Relaxed surfaces of Ti5O2C4 (C2/m)

Miller indices refer to the conventional cell with roughly a = 10.0 Å, b = 3.0 Å, c = 8.6 Å, beta = 115.2°. A slab's termination, or an adsorbate's site, needn't be the most stable one. Unless it was free, the lattice is the bulk crystal's, which may come from another functional.

A (001) slab (8 C, 4 O and 10 Ti atoms), relaxed in r2SCAN:
22
Lattice="3.0189 0 0 -1.5094 5.0744 0 0 0 28.5399" pbc="T T F"
O 0 0.046 7.379
Ti 0 4.034 7.939
C 1.509 2.593 8.488
Ti 0 1.243 9.031
C 0 4.88 9.762
Ti 1.509 3.499 10.444
C 0 2.102 11.095
Ti 1.509 0.742 11.779
C 1.509 4.405 12.369
Ti 0 3.116 13.022
O 1.509 1.775 13.508
O 0 3.299 15.032
Ti 1.509 1.959 15.518
C 0 0.67 16.171
Ti 0 4.332 16.761
C 1.509 2.972 17.445
Ti 0 1.576 18.096
C 1.509 0.194 18.778
Ti 1.509 3.831 19.509
C 0 2.481 20.052
Ti 1.509 1.04 20.601
O 1.509 5.029 21.161

A (001) slab (8 C, 4 O and 10 Ti atoms), relaxed in RPBE:
22
Lattice="3.0449 0 0 -1.5225 5.1148 0 0 0 28.7196" pbc="T T F"
O 0 0.01 7.372
Ti 0 4.045 7.961
C 1.522 2.588 8.513
Ti 0 1.233 9.071
C 0 4.9 9.799
Ti 1.522 3.506 10.486
C 0 2.099 11.141
Ti 1.523 0.725 11.827
C 1.523 4.419 12.424
Ti 0 3.112 13.08
O 1.523 1.768 13.592
O 0 3.346 15.128
Ti 1.523 2.002 15.64
C 0 0.696 16.296
Ti 0 4.39 16.892
C 1.523 3.016 17.579
Ti 0 1.609 18.234
C 1.523 0.215 18.92
Ti 1.522 3.882 19.649
C 0 2.527 20.206
Ti 1.522 1.069 20.759
O 1.523 5.105 21.348

A (001) slab with H added as an adsorbate (24 C, 1 H, 12 O and 30 Ti atoms), relaxed in RPBE with the first 33 atoms held:
67
Lattice="-4.5674 5.1148 0 -4.5674 -5.1148 0 0 0 28.7196" pbc="T T F"
O -4.567 -5.105 6.122
O -6.09 0.01 6.122
O -3.045 0.01 6.122
Ti -7.612 -1.069 6.711
Ti -4.567 -1.069 6.711
Ti -1.523 -1.069 6.711
C -6.09 -2.527 7.263
C -3.045 -2.527 7.263
C -4.567 2.588 7.263
Ti -4.567 -3.882 7.821
Ti -6.09 1.233 7.821
Ti -3.045 1.233 7.821
C -7.612 -0.215 8.549
C -4.567 -0.215 8.549
C -1.523 -0.215 8.549
Ti -6.09 -1.609 9.236
Ti -3.045 -1.609 9.236
Ti -4.567 3.506 9.236
C -4.567 -3.016 9.891
C -6.09 2.099 9.891
C -3.045 2.099 9.891
Ti -7.612 0.725 10.577
Ti -4.567 0.725 10.577
Ti -1.523 0.725 10.577
C -6.09 -0.696 11.174
C -3.045 -0.696 11.174
C -4.567 4.419 11.174
Ti -4.567 -2.002 11.83
Ti -6.09 3.112 11.83
Ti -3.045 3.112 11.83
O -6.09 -3.346 12.342
O -3.045 -3.346 12.342
O -4.567 1.768 12.342
O -4.567 -1.772 13.874
O -6.095 3.352 13.877
O -3.04 3.352 13.877
Ti -6.089 -3.1 14.393
Ti -3.046 -3.1 14.393
Ti -4.567 2.014 14.389
C -6.092 0.698 15.031
C -3.043 0.698 15.031
C -4.567 -4.413 15.061
Ti -7.618 -0.709 15.637
Ti -4.567 -0.705 15.644
Ti -1.517 -0.709 15.637
C -6.09 -2.095 16.338
C -3.045 -2.095 16.338
C -4.567 3.019 16.321
Ti -4.567 -3.488 17.003
Ti -6.084 1.627 16.973
Ti -3.051 1.627 16.973
C -4.567 0.217 17.646
C -7.613 0.215 17.674
C -1.522 0.215 17.674
Ti -6.117 -1.203 18.343
Ti -3.018 -1.203 18.343
Ti -4.567 3.889 18.407
C -4.567 -2.566 19.015
C -6.083 2.512 18.962
C -3.052 2.512 18.962
Ti -7.567 1.036 19.505
Ti -1.568 1.036 19.505
Ti -4.567 1.083 19.477
H -4.567 -2.24 20.087
O -6.084 -0.052 20.086
O -3.051 -0.052 20.086
O -4.567 5.1 20.106

A (001) slab with H added as an adsorbate (24 C, 1 H, 12 O and 30 Ti atoms), relaxed in RPBE with the first 33 atoms held:
67
Lattice="-4.5674 5.1148 0 -4.5674 -5.1148 0 0 0 28.7196" pbc="T T F"
O -4.567 -5.105 6.122
O -6.09 0.01 6.122
O -3.045 0.01 6.122
Ti -7.612 -1.069 6.711
Ti -4.567 -1.069 6.711
Ti -1.522 -1.069 6.711
C -6.09 -2.527 7.263
C -3.045 -2.527 7.263
C -4.568 2.588 7.263
Ti -4.567 -3.882 7.821
Ti -6.09 1.233 7.821
Ti -3.045 1.233 7.821
C -7.613 -0.215 8.549
C -4.568 -0.215 8.549
C -1.523 -0.215 8.549
Ti -6.09 -1.609 9.236
Ti -3.045 -1.609 9.236
Ti -4.567 3.506 9.236
C -4.567 -3.016 9.891
C -6.09 2.099 9.891
C -3.045 2.099 9.891
Ti -7.612 0.725 10.577
Ti -4.567 0.725 10.577
Ti -1.522 0.725 10.577
C -6.09 -0.696 11.174
C -3.045 -0.696 11.174
C -4.567 4.419 11.174
Ti -4.568 -2.002 11.83
Ti -6.09 3.112 11.83
Ti -3.045 3.112 11.83
O -6.09 -3.346 12.342
O -3.045 -3.346 12.342
O -4.567 1.768 12.342
O -4.563 -1.76 13.875
O -6.095 3.355 13.875
O -3.045 3.35 13.875
Ti -6.097 -3.093 14.399
Ti -3.045 -3.111 14.38
Ti -4.561 2.022 14.399
C -4.567 -4.412 15.042
C -6.09 0.703 15.042
C -3.045 0.698 15.036
Ti -4.569 -0.706 15.631
Ti -1.521 -0.706 15.631
Ti -7.612 -0.714 15.653
C -6.09 -2.093 16.324
C -3.045 -2.091 16.339
C -4.568 3.022 16.324
Ti -4.571 -3.493 16.967
Ti -6.086 1.621 16.967
Ti -3.045 1.625 17.007
C -7.612 0.207 17.668
C -4.567 0.226 17.688
C -1.522 0.226 17.688
Ti -3.045 -1.245 18.3
Ti -6.085 -1.189 18.379
Ti -4.572 3.926 18.379
C -4.561 -2.575 18.974
C -6.097 2.539 18.974
C -3.045 2.516 18.98
Ti -7.612 1.079 19.496
Ti -4.636 1.161 19.492
Ti -1.454 1.161 19.492
O -6.091 -0.003 20.117
O -4.566 5.112 20.117
O -3.045 0.01 20.327
H -3.044 -0.662 21.024
